Relaxed structures from a DFT study of a CuInP2S6-type monolayer of CuInP2Se6

They can include metastable forms, forms that only their symmetry keeps from distorting, and reference structures, such as a clean host or a free molecule. Many lattices were held, and may come from another functional.

A free-standing sheet (1 Cu, 1 In, 2 P and 6 Se atoms), relaxed in r2SCAN+rVV10 with the lattice free:
10
Lattice="5.5112 -3.1819 0 5.5112 3.1819 0 0 0 18" pbc="T T F"
Se 5.431 -1.067 7.3
Se 1.872 -0.988 7.3
Se 3.72 2.055 7.3
P 0 0 7.878
Cu 3.674 0 9
In 7.348 0 9
P 0 0 10.122
Se 3.72 -2.055 10.7
Se 1.872 0.988 10.7
Se 5.431 1.067 10.7

A free-standing sheet (2 Cu, 2 In, 4 P and 12 Se atoms), relaxed in r2SCAN+rVV10:
20
Lattice="5.5561 -3.2078 0 11.1121 6.4156 0 0 0 18" pbc="T T F"
Se 5.706 -1.089 7.116
Se 12.854 5.257 7.063
Se 9.291 5.359 7.145
Se 9.253 -0.936 7.278
Se 11.038 2.086 7.379
Se 7.417 2.194 7.412
Cu 3.696 -0.023 7.618
P 16.637 3.199 7.771
P 5.59 3.212 7.978
In 13.019 3.166 8.912
In 7.345 0.027 9.088
P 5.543 -3.176 10.022
P 5.565 3.176 10.229
Cu 9.244 3.19 10.382
Se 3.748 -2.102 10.588
Se 1.844 0.978 10.622
Se 11.231 4.338 10.722
Se 9.238 0.929 10.937
Se 5.552 1.102 10.855
Se 12.873 1.189 10.884

A free-standing sheet (2 Cu, 2 In, 4 P and 12 Se atoms), relaxed in r2SCAN+rVV10:
20
Lattice="5.5561 -3.2078 0 11.1121 6.4156 0 0 0 18" pbc="T T F"
Se 5.428 -1.111 7.249
Se 1.88 -0.938 7.249
Se 3.804 2.049 7.249
Se 10.984 2.097 7.249
Se 7.436 2.27 7.249
Se 9.36 5.257 7.249
P 0 0 7.826
P 5.556 3.208 7.826
In 7.408 0 8.733
In 12.964 3.208 8.733
P 0 0 10.075
P 5.556 3.208 10.075
Cu 3.704 0 10.304
Cu 9.26 3.208 10.304
Se 7.3 -2.016 10.751
Se 9.208 0.914 10.751
Se 5.716 1.102 10.751
Se 12.856 1.192 10.751
Se 14.764 4.122 10.751
Se 11.272 4.31 10.751

A free-standing sheet (1 Cu, 1 In, 2 P and 6 Se atoms), relaxed in r2SCAN with the lattice free:
10
Lattice="5.5834 -3.2236 0 5.5834 3.2236 0 0 0 18" pbc="T T F"
Se 5.477 -1.128 7.277
Se 1.868 -0.955 7.277
Se 3.822 2.083 7.277
P 0 0 7.861
In 7.445 0 8.768
P 0 0 10.114
Cu 3.722 0 10.378
Se 7.332 -2.033 10.789
Se 9.262 0.919 10.789
Se 5.74 1.114 10.789

A free-standing sheet (1 Cu, 1 In, 2 P and 6 Se atoms), relaxed in r2SCAN:
10
Lattice="5.5834 -3.2236 0 5.5834 3.2236 0 0 0 18" pbc="T T F"
Se 5.508 -1.1 7.31
Se 1.877 -0.997 7.31
Se 3.782 2.097 7.31
P 0 0 7.88
Cu 3.722 0 9
In 7.445 0 9
P 0 0 10.12
Se 3.782 -2.097 10.69
Se 1.877 0.997 10.69
Se 5.508 1.1 10.69

A free-standing sheet (1 Cu, 1 In, 2 P and 6 Se atoms), relaxed in r2SCAN:
10
Lattice="5.5834 -3.2236 0 5.5834 3.2236 0 0 0 18" pbc="T T F"
Se 5.476 -1.127 7.248
Se 1.867 -0.956 7.246
Se 3.821 2.084 7.247
P 0 0 7.831
In 7.444 0 8.74
P 0 0 10.084
Cu 3.723 0 10.349
Se 7.332 -2.034 10.76
Se 9.263 0.919 10.76
Se 5.74 1.114 10.76

A free-standing sheet (1 Cu, 1 In, 2 P and 6 Se atoms), relaxed in r2SCAN with the lattice free:
10
Lattice="5.5376 -3.1972 0 5.5376 3.1972 0 0 0 18" pbc="T T F"
Se 5.461 -1.081 7.301
Se 1.872 -0.992 7.301
Se 3.743 2.072 7.301
P 0 0 7.878
Cu 3.692 0 9
In 7.384 0 9
P 0 0 10.122
Se 3.743 -2.072 10.699
Se 1.872 0.992 10.699
Se 5.461 1.081 10.699

A free-standing sheet (1 Cu, 1 In, 2 P and 6 Se atoms), relaxed in r2SCAN:
10
Lattice="5.5834 -3.2236 0 5.5834 3.2236 0 0 0 18" pbc="T T F"
Se 5.49 -1.262 7.133
Se 7.297 2.08 7.226
Se 3.692 1.904 7.46
P 5.5 3.118 7.876
Cu 4.499 0 9
In 7.379 0 9
P 5.5 -3.118 10.124
Se 3.692 -1.904 10.54
Se 7.297 -2.08 10.774
Se 5.49 1.262 10.867

A free-standing sheet (1 Cu, 1 In, 2 P and 6 Se atoms), relaxed in r2SCAN:
10
Lattice="5.5834 -3.2236 0 5.5834 3.2236 0 0 0 18" pbc="T T F"
Se 5.584 -1.156 7.244
Se 1.907 -1.051 7.3
Se 3.814 2.053 7.353
P 5.615 3.203 7.879
Cu 3.404 0 9
In 7.424 0 9
P 5.615 -3.203 10.121
Se 3.814 -2.053 10.647
Se 1.907 1.051 10.7
Se 5.584 1.156 10.756

A free-standing sheet (1 Cu, 1 In, 2 P and 6 Se atoms), relaxed in r2SCAN while held at one point of the path of reversal:
10
Lattice="5.5834 -3.2236 0 5.5834 3.2236 0 0 0 18" pbc="T T F"
Se 5.49 -1.263 7.149
Se 7.296 2.08 7.241
Se 3.692 1.904 7.477
P 5.5 3.118 7.892
Cu 4.499 -0.002 9.015
In 7.38 -0.001 9.015
P 5.5 -3.117 10.14
Se 3.691 -1.903 10.554
Se 7.295 -2.078 10.791
Se 5.49 1.264 10.883

A free-standing sheet (1 Cu, 1 In, 2 P and 6 Se atoms), relaxed in r2SCAN while held at one point of the path of reversal:
10
Lattice="5.5834 -3.2236 0 5.5834 3.2236 0 0 0 18" pbc="T T F"
Se 5.58 -1.151 7.265
Se 1.904 -1.049 7.313
Se 3.812 2.057 7.368
P 5.614 3.205 7.894
Cu 3.409 -0.004 9.016
In 7.425 0.002 9.015
P 0.033 0.019 10.137
Se 3.814 -2.056 10.666
Se 1.909 1.048 10.715
Se 5.585 1.153 10.769

A free-standing sheet (2 Cu, 2 In, 4 P and 12 Se atoms), relaxed in r2SCAN:
20
Lattice="5.5834 -3.2236 0 11.1669 6.4472 0 0 0 18" pbc="T T F"
Se 5.734 -1.094 7.119
Se 14.925 2.189 7.127
Se 12.909 5.292 7.063
Se 9.301 -0.936 7.283
Se 11.117 2.074 7.362
Se 7.433 2.182 7.401
Cu 3.713 -0.018 7.565
P 16.716 3.224 7.769
P 5.621 3.219 7.976
In 13.084 3.18 8.903
In 7.378 0.027 9.097
P 5.561 -3.193 10.024
P 5.601 3.194 10.231
Cu 9.295 3.207 10.435
Se 3.756 -2.142 10.6
Se 1.821 0.994 10.638
Se 11.29 4.363 10.717
Se 9.296 0.931 10.937
Se 5.6 1.125 10.873
Se 12.936 1.195 10.881

A free-standing sheet (2 Cu, 2 In, 4 P and 12 Se atoms), relaxed in r2SCAN:
20
Lattice="5.5834 -3.2236 0 11.1669 6.4472 0 0 0 18" pbc="T T F"
Se 5.477 -1.128 7.244
Se 1.868 -0.955 7.244
Se 3.822 2.083 7.244
Se 11.06 2.096 7.244
Se 7.452 2.268 7.244
Se 9.405 5.307 7.244
P 0 0 7.828
P 5.583 3.224 7.828
In 7.445 0 8.735
In 13.028 3.224 8.735
P 0 0 10.081
P 5.583 3.224 10.081
Cu 3.722 0 10.345
Cu 9.306 3.224 10.345
Se 7.332 -2.033 10.756
Se 9.262 0.919 10.756
Se 5.74 1.114 10.756
Se 12.915 1.19 10.756
Se 14.845 4.143 10.756
Se 11.323 4.338 10.756

A free-standing sheet (1 Cu, 1 In, 2 P and 6 Se atoms), relaxed in PBEsol with the lattice free:
10
Lattice="5.4772 -3.1622 0 5.4772 3.1622 0 0 0 18" pbc="T T F"
Se 1.901 -0.967 7.31
Se 5.364 -1.032 7.31
Se 3.689 1.999 7.31
P 0 0 7.876
Cu 3.651 0 9
In 7.303 0 9
P 0 0 10.124
Se 3.689 -1.999 10.69
Se 1.901 0.967 10.69
Se 5.364 1.032 10.69

A free-standing sheet (2 Cu, 2 In, 4 P and 12 Se atoms), relaxed in PBEsol:
20
Lattice="5.5135 -3.1832 0 11.027 6.3664 0 0 0 18" pbc="T T F"
Se 12.77 5.184 7.027
Se 5.685 -1.062 7.096
Se 9.207 5.281 7.14
Se 9.164 -0.938 7.275
Se 10.893 2.102 7.413
Se 7.418 2.221 7.464
Cu 3.67 -0.039 7.609
P 11.005 6.35 7.754
P 5.54 3.193 7.994
In 12.92 3.141 8.903
In 7.287 0.027 9.097
P 5.509 -3.155 10.006
P 5.51 3.156 10.246
Cu 9.158 3.159 10.391
Se 3.728 -2.015 10.535
Se 1.888 0.935 10.587
Se 11.146 4.284 10.725
Se 5.483 1.064 10.86
Se 12.778 1.209 10.904
Se 9.131 0.918 10.973

A free-standing sheet (2 Cu, 2 In, 4 P and 12 Se atoms), relaxed in PBEsol:
20
Lattice="5.5135 -3.1832 0 11.027 6.3664 0 0 0 18" pbc="T T F"
Se 5.319 -1.073 7.26
Se 1.925 -0.886 7.26
Se 3.784 1.96 7.26
Se 10.832 2.11 7.26
Se 7.438 2.297 7.26
Se 9.297 5.143 7.26
P 0 0 7.819
P 5.513 3.183 7.819
In 7.351 0 8.696
In 12.865 3.183 8.696
P 0 0 10.07
P 5.513 3.183 10.07
Cu 3.676 0 10.298
Cu 9.189 3.183 10.298
Se 7.256 -1.967 10.74
Se 9.102 0.901 10.74
Se 5.696 1.066 10.74
Se 12.77 1.216 10.74
Se 14.616 4.084 10.74
Se 11.209 4.249 10.74

A free-standing sheet (1 Cu, 1 In, 2 P and 6 Se atoms), relaxed in LDA with the lattice free:
10
Lattice="5.4262 -3.1328 0 5.4262 3.1328 0 0 0 18" pbc="T T F"
Se 1.901 -0.956 7.324
Se 5.303 -1.009 7.324
Se 3.648 1.964 7.324
P 0 0 7.88
Cu 3.617 0 9
In 7.235 0 9
P 0 0 10.12
Se 3.648 -1.964 10.676
Se 1.901 0.956 10.676
Se 5.303 1.009 10.676

A free-standing sheet (2 Cu, 2 In, 4 P and 12 Se atoms), relaxed in LDA:
20
Lattice="5.4587 -3.1516 0 10.9174 6.3031 0 0 0 18" pbc="T T F"
Se 12.653 5.118 7.038
Se 5.63 -1.05 7.102
Se 9.109 5.182 7.184
Se 9.067 -0.929 7.272
Se 10.75 2.111 7.447
Se 7.375 2.23 7.49
Cu 3.635 -0.038 7.607
P 10.896 6.276 7.765
P 10.942 0.021 7.996
In 12.79 3.112 8.913
In 7.218 0.026 9.087
P 5.464 -3.12 10.004
P 5.446 3.12 10.235
Cu 9.067 3.129 10.393
Se 3.702 -1.953 10.51
Se 1.912 0.91 10.553
Se 11.038 4.236 10.728
Se 5.392 1.025 10.816
Se 12.652 1.199 10.898
Se 9.023 0.911 10.962

A free-standing sheet (2 Cu, 2 In, 4 P and 12 Se atoms), relaxed in LDA:
20
Lattice="5.4587 -3.1516 0 10.9174 6.3031 0 0 0 18" pbc="T T F"
Se 5.237 -1.046 7.278
Se 1.934 -0.861 7.278
Se 3.746 1.907 7.278
Se 10.696 2.105 7.278
Se 7.393 2.291 7.278
Se 9.205 5.059 7.278
P 0 0 7.821
P 5.459 3.152 7.821
In 7.278 0 8.683
In 12.737 3.152 8.683
P 0 0 10.06
P 5.459 3.152 10.06
Cu 3.639 0 10.302
Cu 9.098 3.152 10.302
Se 7.191 -1.935 10.722
Se 8.997 0.892 10.722
Se 5.646 1.043 10.722
Se 12.65 1.217 10.722
Se 14.456 4.043 10.722
Se 11.105 4.194 10.722

A free-standing sheet (2 Cu, 2 In, 4 P and 12 Se atoms), loosely relaxed in r2SCAN+rVV10:
20
Lattice="5.5561 -3.2078 0 11.1121 6.4156 0 0 0 18" pbc="T T F"
Se 14.638 2.262 7.023
Se 12.707 5.278 7.027
Se 5.622 -1.087 7.132
Se 10.908 1.868 7.25
Se 3.761 1.825 7.572
Se 7.505 2.201 7.627
P 16.535 3.208 7.667
P 5.508 3.079 8.083
In 12.691 3.255 8.841
Cu 8.674 3.963 8.938
Cu 4.481 -0.031 9.063
In 7.413 -0.113 9.16
P 16.409 3.201 9.918
P 11.008 -0.016 10.334
Se 3.538 -1.923 10.373
Se 10.641 4.269 10.429
Se 1.548 0.856 10.75
Se 12.744 1.218 10.868
Se 9.157 0.912 10.974
Se 5.581 1.077 10.978

A free-standing sheet (2 Cu, 2 In, 4 P and 12 Se atoms), loosely relaxed in r2SCAN+rVV10:
20
Lattice="5.5561 -3.2078 0 11.1121 6.4156 0 0 0 18" pbc="T T F"
Se 9.406 -0.965 6.989
Se 7.46 2.053 7.033
Se 11.447 2.134 7.075
Se 5.619 -1.295 7.271
Se 9.488 5.2 7.505
P 5.676 3.213 7.648
Se 2.18 -0.969 7.713
P 0.18 -0.09 8.107
Cu 9.448 2.881 8.18
In 7.461 -0.061 8.83
In 13.028 3.139 9.167
Cu 3.473 -0.086 9.818
P 11.09 0.027 9.89
P 0.09 0.022 10.349
Se 9.33 1.319 10.284
Se 5.462 1.109 10.492
Se 7.328 4.135 10.726
Se 7.383 -1.934 10.922
Se 14.862 4.195 10.964
Se 11.276 4.372 11.009
